Relaxed structures from a DFT study of TaCl5 adsorbed on hydroxylated α-Al2O3(0001), with 15.3 bridging OH per nm²

They can include metastable forms and reference structures, such as a clean host or a free molecule. Learned potentials proposed many of the starting structures, and made any amorphous part.

A slab (Al49Cl5H21O84Ta), relaxed in r2SCAN+rVV10 with the first 35 atoms held:
160
Lattice="12.5758 0 0 -6.2879 10.891 0 0 0 28" pbc="T T F"
Al 0.001 0 5
Al 8.085 1.556 5
Al 3.594 3.112 5
Al -0.897 4.668 5
Al 7.187 6.224 5
Al 2.696 7.78 5
Al -1.796 9.335 5
O 11.002 0.59 5.137
O 1.299 1.069 5.137
O 3.871 1.453 5.137
O 6.511 2.146 5.137
O 9.383 2.625 5.137
O -0.621 3.009 5.137
O 2.019 3.702 5.137
O 4.892 4.181 5.137
O 7.464 4.565 5.137
O -2.472 5.258 5.137
O 0.401 5.737 5.137
O 2.972 6.121 5.137
O 5.612 6.814 5.137
O -4.091 7.293 5.137
O -1.519 7.677 5.137
O 1.121 8.369 5.137
O 3.994 8.848 5.137
O 6.565 9.233 5.137
O -3.37 9.925 5.137
O -0.498 10.404 5.137
O 2.074 10.789 5.137
Al 5.391 1.038 6.002
Al 0.899 2.594 6.002
Al 8.984 4.149 6.002
Al 4.492 5.705 6.002
Al 0.001 7.261 6.002
Al -4.49 8.817 6.002
Al 3.594 10.373 6.002
Al 2.696 0.52 6.279
Al 10.777 2.076 6.277
Al 6.29 3.632 6.283
Al 1.799 5.189 6.278
Al -2.695 6.74 6.284
Al 5.39 8.296 6.281
Al 0.902 9.854 6.282
O 4.28 0.058 7.289
O 6.785 0.549 7.289
O 9.595 0.929 7.277
O -0.225 1.624 7.266
O 2.296 2.115 7.272
O 5.106 2.483 7.277
O 7.869 3.175 7.277
O 10.381 3.672 7.274
O 0.61 4.048 7.277
O 3.376 4.732 7.274
O 5.893 5.226 7.276
O 8.701 5.603 7.275
O -1.113 6.294 7.28
O 1.4 6.78 7.275
O 4.211 7.153 7.276
O 6.974 7.847 7.28
O -3.093 8.351 7.295
O -0.278 8.72 7.289
O 2.482 9.397 7.279
O 4.991 9.891 7.272
O -4.767 10.271 7.292
Al 12.558 0.001 8.138
Al 3.593 3.115 8.145
Al 8.089 1.554 8.156
Al -0.907 4.672 8.154
Al 7.191 6.222 8.156
Al 2.702 7.771 8.152
Al -1.784 9.333 8.158
Al 5.398 1.04 8.618
Al 0.878 2.624 8.589
Al 8.982 4.145 8.613
Al 4.497 5.699 8.615
Al 0.01 7.253 8.615
Al -4.493 8.814 8.62
Al 3.584 10.363 8.616
O 1.058 0.982 9.413
O 3.86 1.644 9.444
O 4.711 4.06 9.448
O 8.356 0.111 9.468
O 11.175 0.467 9.466
O 6.709 2.029 9.456
O 9.201 2.512 9.46
O -0.63 3.232 9.458
O 2.21 3.571 9.461
O 7.469 4.79 9.46
O -2.286 5.144 9.46
O 0.223 5.622 9.466
O 2.977 6.33 9.461
O 5.804 6.698 9.464
O 8.304 7.187 9.461
O -1.521 7.902 9.451
O 1.32 8.25 9.455
O 3.818 8.732 9.463
O 6.568 9.46 9.461
O -3.151 9.857 9.528
O -0.705 10.322 9.552
Al 2.584 0.567 10.24
Al 10.774 2.066 10.392
Al 6.307 3.631 10.393
Al 1.814 5.163 10.396
Al -2.693 6.726 10.396
Al 5.398 8.287 10.396
Al 0.931 9.834 10.402
Al 12.541 0.006 10.723
Al 8.06 1.571 10.73
Al 3.617 3.109 10.725
Al -0.911 4.679 10.724
Al 7.17 6.239 10.735
Al 2.687 7.777 10.725
Al -1.767 9.29 10.746
O 2.558 1.896 11.536
O 5.161 2.646 11.497
O -0.221 8.814 11.524
O -4.719 10.462 11.512
O 6.938 0.428 11.635
O 9.602 1.091 11.566
O -0.418 1.534 11.611
H 0.299 2.188 11.637
O 7.677 3.097 11.616
O -2.047 3.551 11.596
O 0.631 4.177 11.567
O 3.174 4.614 11.623
O 6.034 5.113 11.595
O 8.713 5.774 11.57
O -1.32 6.197 11.614
O 1.561 6.643 11.604
O 4.228 7.314 11.566
O 6.773 7.769 11.619
O -2.953 8.232 11.551
H 7.528 8.38 11.643
O 2.293 9.306 11.614
O 5.153 9.773 11.618
H 8.436 3.702 11.653
H 3.934 5.219 11.678
H -0.575 6.818 11.661
H 3.049 9.915 11.658
H 5.254 0.332 12.111
H 5.329 2.671 12.442
H -4.612 10.739 12.43
O -1.832 10.701 12.426
H 7.318 0.14 12.475
H 9.762 1.309 12.484
H 2.597 1.723 12.481
H -1.717 3.297 12.461
H 0.793 4.431 12.477
H 6.34 4.819 12.456
H 8.896 5.98 12.487
H 1.913 6.391 12.461
H 4.395 7.533 12.482
H -2.768 8.036 12.477
H -0.008 8.926 12.457
H 5.517 9.502 12.465
Cl 2.185 0.693 14.429
Cl 5.31 1.973 14.485
Cl -2.793 8.512 14.544
Cl 0.304 9.775 14.492
Ta -1.887 10.687 14.457
Cl -1.9 10.746 16.775

A slab (Al49Cl5H21O84Ta), relaxed in r2SCAN+rVV10 with the first 35 atoms held:
160
Lattice="12.5758 0 0 -6.2879 10.891 0 0 0 28" pbc="T T F"
Al 0.001 0 5
Al 8.085 1.556 5
Al 3.594 3.112 5
Al -0.897 4.668 5
Al 7.187 6.224 5
Al 2.696 7.78 5
Al -1.796 9.335 5
O 11.002 0.59 5.137
O 1.299 1.069 5.137
O 3.871 1.453 5.137
O 6.511 2.146 5.137
O 9.383 2.625 5.137
O -0.621 3.009 5.137
O 2.019 3.702 5.137
O 4.892 4.181 5.137
O 7.464 4.565 5.137
O -2.472 5.258 5.137
O 0.401 5.737 5.137
O 2.972 6.121 5.137
O 5.612 6.814 5.137
O -4.091 7.293 5.137
O -1.519 7.677 5.137
O 1.121 8.369 5.137
O 3.994 8.848 5.137
O 6.565 9.233 5.137
O -3.37 9.925 5.137
O -0.498 10.404 5.137
O 2.074 10.789 5.137
Al 5.391 1.038 6.002
Al 0.899 2.594 6.002
Al 8.984 4.149 6.002
Al 4.492 5.705 6.002
Al 0.001 7.261 6.002
Al -4.49 8.817 6.002
Al 3.594 10.373 6.002
Al 2.696 0.52 6.279
Al 10.777 2.076 6.278
Al 6.29 3.632 6.283
Al 1.799 5.189 6.278
Al -2.695 6.74 6.284
Al 5.39 8.296 6.281
Al 0.902 9.854 6.282
O 4.28 0.058 7.289
O 6.785 0.549 7.289
O 9.595 0.929 7.277
O -0.225 1.624 7.266
O 2.296 2.115 7.272
O 5.106 2.483 7.277
O 7.869 3.175 7.277
O 10.381 3.672 7.274
O 0.61 4.048 7.277
O 3.376 4.732 7.274
O 5.893 5.226 7.276
O 8.701 5.603 7.276
O -1.113 6.294 7.28
O 1.4 6.78 7.275
O 4.211 7.153 7.276
O 6.974 7.847 7.28
O -3.093 8.351 7.295
O -0.278 8.72 7.289
O 2.482 9.397 7.279
O 4.991 9.891 7.273
O -4.767 10.271 7.292
Al 12.558 0.001 8.139
Al 3.594 3.115 8.145
Al 8.089 1.554 8.156
Al -0.907 4.672 8.154
Al 7.191 6.222 8.156
Al 2.702 7.771 8.152
Al -1.784 9.333 8.158
Al 5.398 1.04 8.618
Al 0.878 2.624 8.589
Al 8.982 4.145 8.613
Al 4.497 5.699 8.615
Al 0.01 7.252 8.615
Al -4.492 8.814 8.62
Al 3.584 10.363 8.616
O 1.059 0.982 9.413
O 3.86 1.644 9.444
O 4.711 4.06 9.449
O 8.356 0.111 9.468
O 11.175 0.467 9.466
O 6.709 2.029 9.457
O 9.201 2.511 9.46
O -0.63 3.232 9.458
O 2.21 3.571 9.461
O 7.469 4.79 9.461
O -2.286 5.144 9.46
O 0.223 5.622 9.466
O 2.977 6.33 9.462
O 5.804 6.698 9.465
O 8.305 7.187 9.461
O -1.521 7.902 9.451
O 1.321 8.25 9.454
O 3.818 8.732 9.463
O 6.569 9.46 9.461
O -3.151 9.857 9.528
O -0.705 10.322 9.552
Al 2.584 0.567 10.24
Al 10.774 2.066 10.392
Al 6.307 3.632 10.394
Al 1.814 5.162 10.396
Al -2.693 6.726 10.396
Al 5.398 8.287 10.396
Al 0.931 9.834 10.402
Al 12.542 0.006 10.723
Al 8.06 1.571 10.73
Al 3.617 3.109 10.725
Al -0.911 4.679 10.724
Al 7.17 6.239 10.736
Al 2.687 7.777 10.725
Al -1.766 9.289 10.746
O 2.559 1.895 11.536
O 5.162 2.647 11.497
O -0.22 8.813 11.523
O -4.718 10.462 11.513
O 6.938 0.428 11.636
O 9.601 1.091 11.566
O -0.418 1.534 11.611
H 0.299 2.189 11.637
O 7.677 3.097 11.616
O -2.048 3.551 11.596
O 0.631 4.177 11.567
O 3.174 4.614 11.623
O 6.034 5.113 11.595
O 8.713 5.774 11.57
O -1.32 6.196 11.614
O 1.561 6.643 11.604
O 4.228 7.314 11.566
O 6.773 7.769 11.619
O -2.952 8.232 11.551
H 7.528 8.381 11.643
O 2.293 9.306 11.614
O 5.154 9.773 11.618
H 8.436 3.702 11.653
H 3.934 5.219 11.678
H -0.575 6.818 11.66
H 3.049 9.915 11.658
H 5.257 0.33 12.112
H 5.33 2.667 12.442
H -4.611 10.74 12.43
O -1.831 10.7 12.427
H 7.319 0.139 12.475
H 9.762 1.31 12.484
H 2.597 1.723 12.481
H -1.717 3.297 12.461
H 0.793 4.431 12.477
H 6.339 4.819 12.456
H 8.896 5.98 12.487
H 1.913 6.391 12.461
H 4.395 7.533 12.482
H -2.768 8.037 12.477
H -0.008 8.925 12.456
H 5.517 9.502 12.466
Cl 2.191 0.7 14.43
Cl 5.321 1.969 14.485
Cl -2.798 8.515 14.545
Cl 0.304 9.768 14.492
Ta -1.884 10.686 14.458
Cl -1.897 10.745 16.776

A slab (Al49Cl5H21O84Ta), relaxed in r2SCAN+rVV10 with the first 35 atoms held:
160
Lattice="12.5758 0 0 -6.2879 10.891 0 0 0 28" pbc="T T F"
Al 0.001 0 5
Al 8.085 1.556 5
Al 3.594 3.112 5
Al -0.897 4.668 5
Al 7.187 6.224 5
Al 2.696 7.78 5
Al -1.796 9.335 5
O 11.002 0.59 5.137
O 1.299 1.069 5.137
O 3.871 1.453 5.137
O 6.511 2.146 5.137
O 9.383 2.625 5.137
O -0.621 3.009 5.137
O 2.019 3.702 5.137
O 4.892 4.181 5.137
O 7.464 4.565 5.137
O -2.472 5.258 5.137
O 0.401 5.737 5.137
O 2.972 6.121 5.137
O 5.612 6.814 5.137
O -4.091 7.293 5.137
O -1.519 7.677 5.137
O 1.121 8.369 5.137
O 3.994 8.848 5.137
O 6.565 9.233 5.137
O -3.37 9.925 5.137
O -0.498 10.404 5.137
O 2.074 10.789 5.137
Al 5.391 1.038 6.002
Al 0.899 2.594 6.002
Al 8.984 4.149 6.002
Al 4.492 5.705 6.002
Al 0.001 7.261 6.002
Al -4.49 8.817 6.002
Al 3.594 10.373 6.002
Al 2.696 0.52 6.279
Al 10.777 2.076 6.278
Al 6.29 3.632 6.283
Al 1.799 5.189 6.278
Al -2.695 6.74 6.284
Al 5.39 8.296 6.281
Al 0.902 9.854 6.282
O 4.28 0.057 7.289
O 6.785 0.549 7.289
O 9.595 0.929 7.278
O -0.226 1.624 7.266
O 2.296 2.115 7.272
O 5.106 2.484 7.276
O 7.869 3.175 7.278
O 10.381 3.672 7.274
O 0.61 4.048 7.277
O 3.376 4.732 7.274
O 5.893 5.226 7.276
O 8.7 5.603 7.275
O -1.113 6.294 7.28
O 1.4 6.78 7.275
O 4.211 7.153 7.276
O 6.973 7.847 7.28
O -3.093 8.351 7.295
O -0.278 8.72 7.289
O 2.482 9.397 7.279
O 4.991 9.89 7.273
O -4.767 10.271 7.293
Al 12.558 0.001 8.139
Al 3.593 3.115 8.145
Al 8.089 1.554 8.156
Al -0.907 4.672 8.154
Al 7.191 6.222 8.156
Al 2.702 7.771 8.152
Al -1.784 9.333 8.157
Al 5.398 1.04 8.618
Al 0.878 2.624 8.589
Al 8.981 4.145 8.613
Al 4.497 5.699 8.615
Al 0.01 7.253 8.615
Al -4.492 8.814 8.62
Al 3.584 10.363 8.616
O 1.058 0.982 9.413
O 3.861 1.644 9.444
O 4.711 4.06 9.449
O -1.522 7.902 9.45
O 8.355 0.111 9.469
O 11.175 0.467 9.466
O 6.709 2.029 9.457
O 9.2 2.511 9.46
O -0.63 3.232 9.458
O 2.21 3.572 9.46
O 7.469 4.79 9.461
O -2.286 5.144 9.46
O 0.223 5.622 9.466
O 2.977 6.331 9.461
O 5.804 6.698 9.465
O 8.305 7.187 9.461
O 1.321 8.25 9.454
O 3.818 8.733 9.463
O 6.569 9.46 9.462
O -3.152 9.857 9.528
O -0.705 10.323 9.551
Al 2.584 0.568 10.24
Al 10.774 2.066 10.392
Al 6.307 3.632 10.394
Al 1.814 5.163 10.395
Al -2.693 6.726 10.396
Al 5.398 8.287 10.397
Al 0.93 9.834 10.402
Al 12.542 0.006 10.723
Al 8.06 1.57 10.731
Al 3.617 3.11 10.724
Al -0.911 4.679 10.724
Al 7.17 6.239 10.736
Al 2.687 7.777 10.725
Al -1.767 9.29 10.746
O 2.558 1.897 11.533
O 5.161 2.647 11.497
O -0.221 8.813 11.521
O -4.719 10.464 11.516
O 6.938 0.427 11.637
O 9.601 1.091 11.566
O -0.418 1.534 11.611
H 0.298 2.189 11.636
O 7.677 3.097 11.616
O -2.048 3.551 11.596
O 0.631 4.177 11.567
O 3.174 4.615 11.623
O 6.034 5.113 11.595
O 8.713 5.773 11.57
O -1.32 6.196 11.614
O 1.561 6.643 11.604
O 4.228 7.314 11.566
O 6.773 7.769 11.62
O -2.952 8.231 11.55
H 7.528 8.381 11.644
O 2.293 9.306 11.614
O 5.154 9.773 11.619
H 8.436 3.702 11.653
H 3.933 5.22 11.677
H -0.575 6.818 11.659
H 3.049 9.915 11.658
H 5.254 0.329 12.111
H 5.332 2.666 12.442
H -4.613 10.747 12.432
O -1.833 10.699 12.425
H 7.32 0.138 12.475
H 9.762 1.31 12.484
H 2.591 1.728 12.48
H -1.717 3.297 12.461
H 0.793 4.432 12.476
H 6.339 4.819 12.457
H 8.896 5.979 12.487
H 1.912 6.391 12.461
H 4.394 7.533 12.483
H -2.773 8.037 12.477
H -0.01 8.922 12.455
H 5.516 9.502 12.466
Cl 2.203 0.746 14.43
Cl 5.36 1.95 14.48
Cl -2.856 8.54 14.541
Cl 0.277 9.723 14.495
Ta -1.89 10.688 14.457
Cl -1.901 10.749 16.774

A slab (Al49Cl5H21O84Ta), relaxed in r2SCAN+rVV10 with the first 35 atoms held:
160
Lattice="12.5758 0 0 -6.2879 10.891 0 0 0 28" pbc="T T F"
Al 0.001 0 5
Al 8.085 1.556 5
Al 3.594 3.112 5
Al -0.897 4.668 5
Al 7.187 6.224 5
Al 2.696 7.78 5
Al -1.796 9.335 5
O 11.002 0.59 5.137
O 1.299 1.069 5.137
O 3.871 1.453 5.137
O 6.511 2.146 5.137
O 9.383 2.625 5.137
O -0.621 3.009 5.137
O 2.019 3.702 5.137
O 4.892 4.181 5.137
O 7.464 4.565 5.137
O -2.472 5.258 5.137
O 0.401 5.737 5.137
O 2.972 6.121 5.137
O 5.612 6.814 5.137
O -4.091 7.293 5.137
O -1.519 7.677 5.137
O 1.121 8.369 5.137
O 3.994 8.848 5.137
O 6.565 9.233 5.137
O -3.37 9.925 5.137
O -0.498 10.404 5.137
O 2.074 10.789 5.137
Al 5.391 1.038 6.002
Al 0.899 2.594 6.002
Al 8.984 4.149 6.002
Al 4.492 5.705 6.002
Al 0.001 7.261 6.002
Al -4.49 8.817 6.002
Al 3.594 10.373 6.002
Al 2.697 0.521 6.278
Al 10.779 2.074 6.285
Al 6.288 3.628 6.281
Al 1.8 5.186 6.283
Al -2.693 6.743 6.279
Al 5.388 8.299 6.276
Al 0.9 9.854 6.282
O 4.275 0.064 7.277
O 6.79 0.557 7.278
O 9.598 0.936 7.277
O -0.216 1.627 7.282
O 2.298 2.112 7.274
O 5.109 2.485 7.277
O 7.872 3.178 7.28
O 10.382 3.683 7.297
O 0.619 4.051 7.291
O 3.38 4.728 7.277
O 5.889 5.224 7.27
O 8.708 5.603 7.291
O -1.111 6.281 7.291
O 1.395 6.774 7.287
O 4.206 7.154 7.274
O 6.961 7.848 7.264
O -3.092 8.339 7.273
O -0.285 8.707 7.277
O 2.48 9.4 7.276
O 4.991 9.897 7.274
O -4.779 10.271 7.278
Al 7.168 6.224 8.135
Al -1.795 9.338 8.146
Al 12.567 0.006 8.154
Al 8.088 1.554 8.156
Al 3.6 3.103 8.153
Al -0.886 4.665 8.166
Al 2.7 7.778 8.151
Al 5.395 1.03 8.616
Al 0.907 2.587 8.618
Al 8.981 4.147 8.62
Al 4.484 5.695 8.612
Al 0.011 7.259 8.618
Al -4.513 8.848 8.588
Al 3.591 10.37 8.614
O 8.245 7.209 9.407
O 8.366 0.122 9.463
O 11.187 0.477 9.462
O 1.121 0.955 9.466
O 3.875 1.662 9.463
O 6.702 2.029 9.465
O 9.204 2.524 9.469
O -0.625 3.233 9.461
O 2.22 3.583 9.454
O 4.716 4.065 9.462
O 7.459 4.791 9.45
O -2.251 5.182 9.531
O 0.191 5.648 9.544
O 2.97 6.337 9.455
O 5.785 6.692 9.462
O -1.522 7.866 9.455
O 1.315 8.259 9.454
O 3.811 8.737 9.459
O 6.555 9.457 9.457
O -3.179 9.791 9.464
O -0.678 10.28 9.458
Al -2.808 6.79 10.236
Al 2.711 0.497 10.396
Al 10.782 2.061 10.4
Al 6.296 3.62 10.394
Al 1.831 5.174 10.399
Al 5.386 8.291 10.392
Al 0.915 9.85 10.399
Al 12.562 0.009 10.724
Al 8.067 1.57 10.734
Al 3.585 3.114 10.726
Al 7.146 6.23 10.715
Al 2.675 7.796 10.72
Al -1.781 9.33 10.726
Al -0.872 4.63 10.764
O 0.688 4.151 11.521
O 8.751 5.79 11.466
O -2.849 8.118 11.55
O -0.239 8.862 11.538
O 6.934 0.44 11.601
O 9.61 1.104 11.573
O -0.42 1.526 11.614
O 2.459 1.977 11.606
O 5.126 2.645 11.566
O 7.67 3.098 11.62
O -2.043 3.562 11.603
O 3.191 4.64 11.617
O 6.054 5.103 11.617
O 1.541 6.657 11.577
O 4.213 7.313 11.56
O 6.767 7.755 11.608
H 7.497 8.395 11.643
O 2.287 9.317 11.618
O 5.138 9.773 11.597
O -4.759 10.403 11.564
O -2.216 10.838 11.625
H 4.829 0.556 11.676
H 0.331 2.141 11.659
H 8.429 3.703 11.651
H 3.942 5.253 11.666
H 3.045 9.924 11.654
H -0.22 6.61 12.093
O -0.965 6.017 12.392
H 8.883 5.955 12.405
H 7.265 0.162 12.459
H 9.785 1.323 12.488
H 2.814 1.72 12.46
H 5.293 2.873 12.48
H -1.744 3.312 12.486
H 0.895 4.209 12.456
H 6.422 4.837 12.463
H 1.862 6.419 12.456
H 4.366 7.525 12.481
H -2.636 7.942 12.471
H -0.117 9.014 12.477
H 5.472 9.516 12.459
H -4.592 10.643 12.476
Cl -0.607 3.599 14.414
Cl 9.223 5.457 14.422
Ta -1.043 5.928 14.447
Cl -1.484 8.258 14.447
Cl 1.281 6.322 14.568
Cl -1.096 5.928 16.761

A slab (Al49Cl5H21O84Ta), relaxed in r2SCAN+rVV10 with the first 35 atoms held:
160
Lattice="12.5758 0 0 -6.2879 10.891 0 0 0 28" pbc="T T F"
Al 0.001 0 5
Al 8.085 1.556 5
Al 3.594 3.112 5
Al -0.897 4.668 5
Al 7.187 6.224 5
Al 2.696 7.78 5
Al -1.796 9.335 5
O 11.002 0.59 5.137
O 1.299 1.069 5.137
O 3.871 1.453 5.137
O 6.511 2.146 5.137
O 9.383 2.625 5.137
O -0.621 3.009 5.137
O 2.019 3.702 5.137
O 4.892 4.181 5.137
O 7.464 4.565 5.137
O -2.472 5.258 5.137
O 0.401 5.737 5.137
O 2.972 6.121 5.137
O 5.612 6.814 5.137
O -4.091 7.293 5.137
O -1.519 7.677 5.137
O 1.121 8.369 5.137
O 3.994 8.848 5.137
O 6.565 9.233 5.137
O -3.37 9.925 5.137
O -0.498 10.404 5.137
O 2.074 10.789 5.137
Al 5.391 1.038 6.002
Al 0.899 2.594 6.002
Al 8.984 4.149 6.002
Al 4.492 5.705 6.002
Al 0.001 7.261 6.002
Al -4.49 8.817 6.002
Al 3.594 10.373 6.002
Al 2.695 0.517 6.284
Al 10.78 2.072 6.281
Al 6.292 3.631 6.282
Al 1.798 5.188 6.279
Al -2.697 6.743 6.278
Al 5.391 8.299 6.283
Al 0.9 9.856 6.278
O 4.277 0.07 7.28
O 6.79 0.557 7.274
O 9.6 0.929 7.276
O -0.213 1.623 7.28
O 2.297 2.127 7.295
O 5.112 2.497 7.289
O 7.871 3.173 7.28
O 10.381 3.667 7.272
O 0.622 4.047 7.292
O 3.382 4.725 7.289
O 5.887 5.217 7.289
O 8.697 5.596 7.277
O -1.124 6.292 7.266
O 1.397 6.783 7.272
O 4.207 7.151 7.277
O 6.971 7.843 7.277
O -3.093 8.34 7.274
O -0.288 8.715 7.277
O 2.478 9.399 7.274
O 4.995 9.893 7.276
O -4.773 10.27 7.275
Al -0.917 4.668 8.139
Al 2.695 7.783 8.145
Al 8.092 1.548 8.152
Al 3.605 3.109 8.158
Al 7.191 6.222 8.156
Al -1.805 9.34 8.154
Al -6.283 10.889 8.156
Al 5.4 1.029 8.615
Al 0.897 2.59 8.62
Al 8.974 4.139 8.616
Al 4.5 5.707 8.619
Al -0.02 7.291 8.589
Al -4.493 8.812 8.613
Al 3.599 10.367 8.615
O 0.16 5.65 9.413
O 2.962 6.311 9.444
O 3.813 8.727 9.449
O 8.367 0.107 9.461
O 11.193 0.475 9.465
O 1.118 0.964 9.461
O 3.868 1.678 9.45
O 6.71 2.026 9.454
O 9.208 2.509 9.463
O -0.618 3.236 9.461
O 2.238 3.633 9.528
O 7.457 4.779 9.469
O -2.299 5.134 9.466
O 5.811 6.696 9.457
O 8.302 7.179 9.46
O -1.528 7.899 9.458
O 1.312 8.239 9.461
O 6.571 9.457 9.461
O -3.184 9.811 9.46
O -0.675 10.289 9.466
O 4.685 4.099 9.552
Al 1.685 5.235 10.24
Al 2.697 0.502 10.396
Al 10.788 2.064 10.396
Al 6.32 3.61 10.402
Al -2.7 6.734 10.392
Al 5.409 8.299 10.394
Al 0.916 9.83 10.396
Al 12.56 0.016 10.736
Al 8.077 1.554 10.725
Al 3.623 3.066 10.747
Al -0.933 4.673 10.723
Al 7.161 6.238 10.73
Al 2.719 7.777 10.725
Al -1.809 9.346 10.724
O 5.17 2.59 11.523
O 0.671 4.238 11.513
O 1.661 6.562 11.535
O 4.263 7.315 11.497
O 6.951 0.419 11.604
O 9.617 1.091 11.566
O -0.413 1.546 11.619
O 2.437 2.008 11.55
H 0.342 2.157 11.643
O 7.683 3.083 11.614
O -2.033 3.549 11.618
O 6.039 5.095 11.637
O 8.703 5.758 11.566
O -1.316 6.201 11.611
H -0.6 6.856 11.637
O 6.779 7.765 11.616
O -2.946 8.218 11.596
O -0.267 8.844 11.567
O 2.276 9.281 11.623
O 5.136 9.781 11.595
O -4.761 10.441 11.57
O -2.218 10.864 11.614
H 4.815 0.595 11.66
H 8.439 3.691 11.658
H 7.538 8.37 11.653
H 3.036 9.886 11.678
H 4.357 4.995 12.112
H 0.777 4.518 12.43
O 3.557 4.474 12.425
H 4.434 7.332 12.442
H 7.303 0.167 12.461
H 9.785 1.31 12.483
H 2.619 1.812 12.476
H 5.382 2.699 12.456
H -1.669 3.279 12.466
H 6.421 4.806 12.475
H 8.864 5.977 12.484
H 1.695 6.392 12.481
H -2.615 7.965 12.461
H -0.106 9.099 12.477
H 5.44 9.487 12.457
H -4.578 10.646 12.487
Cl 1.29 5.372 14.428
Cl 2.575 2.293 14.541
Cl 5.684 3.532 14.493
Ta 3.5 4.46 14.456
Cl 4.424 6.63 14.484
Cl 3.485 4.518 16.774
